Relaxed structures from a DFT study of gaseous SiBr4; name: silicon tetrabromide

They can include metastable forms and fragments. An ion may have rearranged or come apart. Learned potentials proposed many of the starting structures.

The cation of SiBr4 (4 Br and 1 Si atoms, charge +1, doublet), relaxed in ωB97X-D3(BJ):
5
pbc="F F F"
Si 0.198 -0.095 0.12
Br 0.6 -2.181 0.088
Br -0.365 0.734 -1.889
Br 1.531 1.154 1.205
Br -1.965 0.389 0.477

The anion of SiBr4 (4 Br and 1 Si atoms, charge -1, doublet), relaxed in ωB97X-D3(BJ):
5
pbc="F F F"
Si -0.073 0.194 0.258
Br 0.469 -2.015 0.247
Br 0.007 0.745 -1.947
Br 2.075 1.095 0.942
Br -2.478 -0.018 0.5
